Relaxed structures: Fr3MnO4

In Fr3MnO4, one O atom in 16 (6-fold site) was replaced by N, S or Cl. All runs used one cell of 32 atoms, in which the atoms and the lattice relaxed.

Fr3MnO4 (Imm2), spin-polarized, relaxed in r2SCAN:
{"group": "Imm2", "cell": {"a": 6.441, "b": 8.995, "c": 6.876}, "sites": [["Fr", "2a", 0, 0, 0.0079], ["Fr", "4d", 0, 0.2401, 0.5121], ["Mn", "2b", 0, 0.5, 0.9644], ["O", "4c", 0.2133, 0.5, 0.8195], ["O", "4d", 0, 0.3437, 0.1019]]}

Fr3MnO4 (Imm2), spin-polarized, relaxed in PBEsol:
{"group": "Imm2", "cell": {"a": 6.36, "b": 8.892, "c": 6.795}, "sites": [["Fr", "2a", 0, 0, 0.0082], ["Fr", "4d", 0, 0.2398, 0.5114], ["Mn", "2b", 0, 0.5, 0.9653], ["O", "4c", 0.2158, 0.5, 0.8178], ["O", "4d", 0, 0.3417, 0.1037]]}

Fr3MnO4 (Imm2), spin-polarized, relaxed in r2SCAN+rVV10:
{"group": "Imm2", "cell": {"a": 6.364, "b": 8.902, "c": 6.804}, "sites": [["Fr", "2a", 0, 0, 0.002], ["Fr", "4d", 0, 0.2409, 0.5139], ["Mn", "2b", 0, 0.5, 0.9652], ["O", "4c", 0.2155, 0.5, 0.8185], ["O", "4d", 0, 0.3422, 0.1037]]}

Fr3MnO4 (Imm2), spin-polarized, relaxed in PBE0-1/3:
{"group": "Imm2", "cell": {"a": 6.462, "b": 9.001, "c": 6.873}, "sites": [["Fr", "2a", 0, 0, 0.0138], ["Fr", "4d", 0, 0.2398, 0.5098], ["Mn", "2b", 0, 0.5, 0.9642], ["O", "4c", 0.2109, 0.5, 0.8206], ["O", "4d", 0, 0.3456, 0.1002]]}

N substituting for O (6-fold site) in Fr3MnO4 (Imm2), 1 in 16, spin-polarized, relaxed in r2SCAN:
32
Lattice="-6.4263 0 6.8648 -6.4655 0 -6.9014 6.4459 -8.9904 0.0183" pbc="T T T"
O -3.137 -1.41 -4.176
O -3.213 -7.586 -4.141
Fr -6.486 -2.189 -3.551
Fr -0.04 -6.801 -3.533
Fr -3.259 -4.477 -3.506
Mn -9.662 0 -3.217
Mn -3.238 0 -3.231
N -4.524 0 -2.29
O -8.283 0 -2.225
O -6.444 -5.889 -0.718
O -0.018 -5.911 -0.694
O -6.464 -3.079 -0.712
O 0.002 -3.101 -0.7
Fr 3.225 -6.671 -0.061
Fr -3.242 -6.636 -0.093
Fr -9.688 -2.354 -0.111
Fr -3.221 -2.319 -0.08
Fr -6.512 0 -0.038
Mn -6.455 -4.485 0.228
Mn -0.009 -4.505 0.246
O -7.831 -4.503 1.225
O -5.081 -4.483 1.229
O -1.385 -4.487 1.243
O 1.365 -4.508 1.247
O -3.118 -7.58 2.707
O -3.193 -1.405 2.742
Fr -0.009 -6.846 3.377
Fr -3.239 -4.513 3.377
Fr -6.455 -2.144 3.359
O -8.281 0 4.67
O -4.567 0 4.689
Fr -6.442 0 6.801

N substituting for O (6-fold site) in Fr3MnO4 (Imm2), 1 in 16, spin-polarized, relaxed in PBEsol:
32
Lattice="-6.345 0 6.803 -6.3612 0 -6.8182 6.3531 -8.8769 0.0076" pbc="T T T"
O -3.167 -7.472 -4.104
O -3.103 -1.41 -4.138
Fr -0.019 -6.725 -3.489
Fr -3.196 -4.424 -3.463
Fr -6.372 -2.152 -3.496
Mn -9.522 0 -3.171
Mn -3.19 0 -3.192
O -8.144 0 -2.178
N -4.476 0 -2.24
O -0.019 -5.855 -0.699
O -6.354 -5.834 -0.711
O -6.372 -3.022 -0.707
O -0.001 -3.043 -0.704
Fr 3.178 -6.585 -0.062
Fr -3.196 -6.55 -0.079
Fr -9.549 -2.327 -0.087
Fr -3.175 -2.292 -0.07
Fr -6.412 0 -0.028
Mn -6.362 -4.429 0.231
Mn -0.009 -4.448 0.239
O 1.364 -4.45 1.238
O -7.735 -4.445 1.23
O -4.989 -4.426 1.231
O -1.382 -4.432 1.238
O -3.095 -7.467 2.673
O -3.158 -1.405 2.706
Fr -0.015 -6.764 3.346
Fr -3.188 -4.452 3.347
Fr -6.368 -2.112 3.339
O -8.147 0 4.634
O -4.527 0 4.653
Fr -6.357 0 6.741

N substituting for O (6-fold site) in Fr3MnO4 (Imm2), 1 in 16, spin-polarized, relaxed in r2SCAN+rVV10:
32
Lattice="-6.34 0 6.7825 -6.3879 0 -6.8273 6.3639 -8.8977 0.0224" pbc="T T T"
O -3.175 -7.492 -4.106
O -3.102 -1.411 -4.144
Fr -0.041 -6.722 -3.51
Fr -6.405 -2.176 -3.532
Fr -3.221 -4.429 -3.427
Mn -9.543 0 -3.188
Mn -3.205 0 -3.202
N -4.489 0 -2.262
O -8.168 0 -2.194
O -0.013 -5.867 -0.699
O -6.361 -5.843 -0.724
O 0.003 -3.055 -0.702
O -6.377 -3.031 -0.722
Fr -3.2 -6.579 -0.11
Fr 3.184 -6.611 -0.073
Fr -9.563 -2.318 -0.133
Fr -3.179 -2.287 -0.095
Fr -6.427 0 0.001
Mn -0.007 -4.46 0.24
Mn -6.371 -4.438 0.218
O -7.744 -4.453 1.213
O 1.362 -4.462 1.242
O -5.002 -4.436 1.22
O -1.38 -4.445 1.235
O -3.078 -7.487 2.661
O -3.151 -1.406 2.698
Fr -0.003 -6.765 3.325
Fr -6.367 -2.133 3.303
Fr -3.197 -4.469 3.378
O -8.166 0 4.617
O -4.522 0 4.64
Fr -6.359 0 6.761

S substituting for O (6-fold site) in Fr3MnO4 (Imm2), 1 in 16, spin-polarized, relaxed in r2SCAN:
32
Lattice="-6.6879 0 6.9665 -6.6 0 -6.8847 6.6439 -9.0666 -0.0409" pbc="T T T"
O -3.386 -7.652 -3.98
Fr -3.397 -3.815 -3.529
Fr -0.492 -6.665 -3.395
Fr -7.136 -2.401 -3.354
Mn -10.011 0 -3.01
S -4.574 0 -2.875
O -8.61 0 -2.052
O -0.354 -3.132 -0.664
O -6.998 -5.935 -0.623
O -0.015 -5.912 -0.512
O -6.659 -3.155 -0.471
Fr -3.347 -6.591 -0.31
Fr -9.991 -2.475 -0.269
Fr -0.06 0 0.006
Fr 3.159 -6.603 0.184
Fr -3.485 -2.464 0.224
Fr -6.837 0 0.184
Mn -6.796 -4.602 0.396
Mn -0.152 -4.464 0.355
O 1.247 -4.258 1.311
O -5.397 -4.809 1.352
O -8.152 -4.532 1.425
O -1.508 -4.534 1.384
O -2.407 -7.702 2.234
O -9.051 -1.364 2.275
O -3.43 -1.415 2.946
Mn -9.272 0 3.222
Fr -3.441 -5.252 3.397
Fr 0.266 -6.707 3.468
Fr -6.378 -2.359 3.509
O -8.191 0 4.486
O -4.739 0 4.924

S substituting for O (6-fold site) in Fr3MnO4 (Imm2), 1 in 16, spin-polarized, relaxed in PBEsol:
32
Lattice="-6.5759 0 6.8956 -6.487 0 -6.8123 6.5315 -8.9686 -0.0416" pbc="T T T"
O -3.332 -7.553 -3.946
Fr -3.339 -3.758 -3.48
Fr -0.479 -6.602 -3.362
Fr -7.011 -2.367 -3.321
Mn -9.84 0 -2.979
S -4.494 0 -2.821
O -8.433 0 -2.03
O -0.349 -3.062 -0.65
O -6.881 -5.907 -0.609
O -0.025 -5.849 -0.528
O -6.557 -3.12 -0.486
Fr -3.287 -6.503 -0.312
Fr -9.819 -2.466 -0.271
Fr -0.071 0 0.005
Fr 3.09 -6.511 0.192
Fr -3.441 -2.458 0.233
Fr -6.712 0 0.175
Mn -0.153 -4.408 0.35
Mn -6.684 -4.561 0.392
O 1.246 -4.219 1.309
O -5.285 -4.749 1.351
O -8.038 -4.492 1.423
O -1.507 -4.477 1.382
O -2.374 -7.601 2.187
O -8.905 -1.368 2.228
O -3.377 -1.416 2.908
Mn -9.111 0 3.176
Fr 0.266 -6.634 3.444
Fr -3.383 -5.211 3.374
Fr -6.266 -2.335 3.485
O -8.01 0 4.424
O -4.672 0 4.894

S substituting for O (6-fold site) in Fr3MnO4 (Imm2), 1 in 16, spin-polarized, relaxed in r2SCAN+rVV10:
32
Lattice="-6.6126 0 6.8584 -6.5631 0 -6.8138 6.5878 -8.9052 -0.0223" pbc="T T T"
Fr -6.596 0 -6.732
O -3.355 -7.49 -3.954
Fr -3.388 -3.802 -3.462
Fr -0.491 -6.514 -3.345
Fr -7.079 -2.391 -3.323
Mn -9.931 0 -3.007
S -4.606 0 -2.873
O -8.539 0 -2.039
O -6.952 -5.818 -0.686
O -0.364 -3.087 -0.709
O 0.022 -5.856 -0.496
O -6.566 -3.049 -0.473
Fr -3.328 -6.475 -0.315
Fr -9.916 -2.43 -0.293
Fr 3.16 -6.545 0.134
Fr -3.428 -2.36 0.156
Fr -6.764 0 0.178
Mn -0.144 -4.394 0.336
Mn -6.731 -4.511 0.359
O -5.344 -4.755 1.318
O 1.244 -4.151 1.296
O -1.503 -4.461 1.356
O -8.09 -4.444 1.378
O -2.373 -7.546 2.227
O -8.961 -1.359 2.25
O -3.38 -1.416 2.882
Mn -9.208 0 3.195
Fr 0.273 -6.589 3.392
Fr -3.413 -5.104 3.374
Fr -6.315 -2.316 3.415
O -8.179 0 4.503
O -4.703 0 4.845

S substituting for O (6-fold site) in Fr3MnO4 (Imm2), 1 in 16, spin-polarized, relaxed in HSE06:
32
Lattice="-6.7108 0 6.9737 -6.6197 0 -6.8891 6.6652 -9.1654 -0.0423" pbc="T T T"
O -3.402 -7.761 -3.976
Fr -3.399 -3.854 -3.559
Fr -0.487 -6.773 -3.41
Fr -7.152 -2.393 -3.368
Mn -10.041 0 -3.008
S -4.551 0 -2.782
O -8.637 0 -2.071
O -11.351 0 -1.953
O -6.965 -6.015 -0.58
O -0.3 -3.151 -0.622
O -0.044 -5.924 -0.542
O -6.709 -3.241 -0.5
Fr -3.37 -6.664 -0.306
Fr -10.035 -2.502 -0.263
Fr -0.074 0 -0.036
Fr 3.158 -6.675 0.192
Fr -3.507 -2.49 0.234
Fr -6.89 0 0.171
Mn -6.81 -4.66 0.399
Mn -0.145 -4.506 0.357
O 1.25 -4.359 1.315
O -5.415 -4.807 1.357
O -8.165 -4.597 1.417
O -1.499 -4.569 1.375
O -2.468 -7.802 2.252
O -9.133 -1.363 2.294
O -3.448 -1.404 2.955
Mn -9.307 0 3.234
Fr -3.445 -5.311 3.372
Fr 0.263 -6.784 3.476
Fr -6.402 -2.382 3.519
O -8.186 0 4.446

S substituting for O (6-fold site) in Fr3MnO4 (Imm2), 1 in 16, spin-polarized, relaxed in PBE0-1/3:
32
Lattice="-6.682 0 6.9519 -6.5972 0 -6.8733 6.6396 -9.124 -0.0393" pbc="T T T"
O -3.389 -7.725 -3.967
Fr -3.39 -3.844 -3.551
Fr -0.484 -6.737 -3.4
Fr -7.124 -2.387 -3.36
Mn -10.004 0 -3.007
S -4.541 0 -2.775
O -8.607 0 -2.071
O -11.311 0 -1.958
O -6.936 -5.985 -0.582
O -0.297 -3.139 -0.621
O -0.046 -5.9 -0.539
O -6.686 -3.224 -0.5
Fr -3.355 -6.632 -0.304
Fr -9.994 -2.492 -0.265
Fr -0.068 0 -0.036
Fr 3.15 -6.643 0.192
Fr -3.49 -2.481 0.232
Fr -6.863 0 0.163
Mn -6.784 -4.636 0.396
Mn -0.145 -4.488 0.356
O -5.395 -4.783 1.348
O 1.245 -4.341 1.309
O -8.132 -4.579 1.409
O -1.493 -4.545 1.369
O -2.458 -7.768 2.248
O -9.098 -1.356 2.287
O -3.431 -1.399 2.945
Mn -9.271 0 3.223
Fr -3.432 -5.28 3.362
Fr 0.263 -6.753 3.469
Fr -6.376 -2.371 3.508
O -8.156 0 4.433

Cl substituting for O (6-fold site) in Fr3MnO4 (Imm2), 1 in 16, spin-polarized, relaxed in r2SCAN:
32
Lattice="-6.7331 0 7.0557 -6.5243 0 -6.8611 6.6287 -9.1337 -0.0973" pbc="T T T"
O -3.339 -7.717 -3.979
Fr -3.286 -3.909 -3.54
Fr -0.411 -6.77 -3.43
Fr -7.04 -2.364 -3.332
Mn -9.937 0 -2.952
Cl -4.641 0 -2.335
O -8.514 0 -2.029
O -11.247 0 -1.884
O -0.05 -5.899 -0.564
O -0.299 -3.109 -0.638
O -6.928 -6.025 -0.541
O -6.679 -3.235 -0.467
Fr -3.35 -6.59 -0.317
Fr -9.979 -2.544 -0.22
Fr 3.113 -6.656 0.166
Mn -0.146 -4.474 0.346
Fr -3.516 -2.478 0.263
Fr -6.946 0 0.345
Mn -6.775 -4.66 0.443
O 1.256 -4.334 1.31
O -5.373 -4.8 1.407
O -1.502 -4.53 1.377
O -8.131 -4.603 1.475
O -2.595 -7.714 2.224
O -9.223 -1.42 2.322
O -3.443 -1.417 2.979
Mn -9.229 0 3.253
Fr -3.39 -5.224 3.418
Fr 0.245 -6.754 3.487
Fr -6.384 -2.379 3.584
O -8.116 0 4.516
Fr -6.777 0 6.986

Cl substituting for O (6-fold site) in Fr3MnO4 (Imm2), 1 in 16, spin-polarized, relaxed in PBEsol:
32
Lattice="-6.6204 0 6.9767 -6.423 0 -6.7919 6.5217 -9.037 -0.0924" pbc="T T T"
O -3.29 -7.619 -3.95
Fr -3.236 -3.872 -3.497
Fr -0.396 -6.713 -3.396
Fr -6.918 -2.324 -3.304
Mn -9.779 0 -2.932
Cl -4.544 0 -2.288
O -8.351 0 -2.016
O -11.082 0 -1.854
O -0.072 -5.839 -0.587
O -0.271 -3.043 -0.622
O -6.793 -5.994 -0.53
O -6.594 -3.198 -0.494
Fr -3.301 -6.502 -0.316
Fr -9.823 -2.535 -0.224
Fr 3.055 -6.575 0.167
Mn -0.144 -4.425 0.34
Fr -3.466 -2.462 0.259
Fr -6.84 0 0.332
Mn -6.666 -4.612 0.432
O 1.26 -4.32 1.306
O -5.262 -4.717 1.398
O -1.499 -4.47 1.372
O -8.02 -4.567 1.464
O -2.581 -7.611 2.189
O -9.103 -1.426 2.282
O -3.389 -1.418 2.935
Mn -9.06 0 3.192
Fr -3.335 -5.165 3.387
Fr 0.248 -6.688 3.461
Fr -6.274 -2.349 3.554
O -7.965 0 4.463
Fr -6.671 0 6.915

Cl substituting for O (6-fold site) in Fr3MnO4 (Imm2), 1 in 16, spin-polarized, relaxed in r2SCAN+rVV10:
32
Lattice="-6.6449 0 6.9681 -6.4701 0 -6.8058 6.5575 -8.9725 -0.0812" pbc="T T T"
O -3.302 -7.553 -3.956
Fr -3.27 -3.881 -3.473
Fr -0.399 -6.629 -3.403
Fr -6.957 -2.344 -3.322
Mn -9.838 0 -2.951
Cl -4.635 0 -2.341
O -8.43 0 -2.012
O -0.318 -3.068 -0.677
O -6.876 -5.905 -0.596
O -0.01 -5.848 -0.55
O -6.567 -3.124 -0.468
Fr -3.315 -6.479 -0.326
Fr -9.872 -2.493 -0.245
Fr -0.034 0 -0.016
Fr 3.105 -6.564 0.138
Fr -3.453 -2.408 0.219
Mn -0.139 -4.409 0.331
Fr -6.853 0 0.346
Mn -6.696 -4.564 0.413
O 1.254 -4.226 1.298
O -5.304 -4.747 1.379
O -8.051 -4.505 1.438
O -1.494 -4.467 1.357
O -2.556 -7.559 2.209
O -9.114 -1.414 2.29
O -3.389 -1.42 2.931
Mn -9.145 0 3.229
Fr 0.24 -6.633 3.427
Fr -3.357 -5.092 3.414
Fr -6.318 -2.339 3.509
O -8.066 0 4.523
O -4.691 0 4.907

Cl substituting for O (6-fold site) in Fr3MnO4 (Imm2), 1 in 16, spin-polarized, relaxed in HSE06:
32
Lattice="-6.7732 0 7.0791 -6.5518 0 -6.8729 6.6625 -9.2519 -0.1031" pbc="T T T"
O -3.354 -7.845 -3.977
Fr -3.291 -3.949 -3.592
Fr -0.421 -6.885 -3.423
Fr -7.083 -2.366 -3.32
Mn -9.987 0 -2.947
Cl -4.653 0 -2.277
O -8.572 0 -2.029
O -11.286 0 -1.882
O -0.107 -5.93 -0.579
O -0.241 -3.151 -0.6
O -6.903 -6.101 -0.497
O -6.77 -3.322 -0.476
Fr -3.378 -6.679 -0.317
Fr -10.041 -2.573 -0.214
Fr 3.138 -6.729 0.182
Fr -3.524 -2.523 0.286
Fr -7.003 0 0.339
Mn -0.137 -4.53 0.354
Mn -6.8 -4.721 0.457
O 1.274 -4.463 1.297
O -5.389 -4.789 1.401
O -1.479 -4.557 1.392
O -8.142 -4.695 1.495
O -2.666 -7.829 2.235
O -9.329 -1.423 2.338
O -3.465 -1.406 2.999
Mn -9.276 0 3.249
Fr -3.402 -5.303 3.384
Fr 0.245 -6.842 3.509
Fr -6.418 -2.41 3.612
O -8.131 0 4.473
Fr -6.83 0 6.96
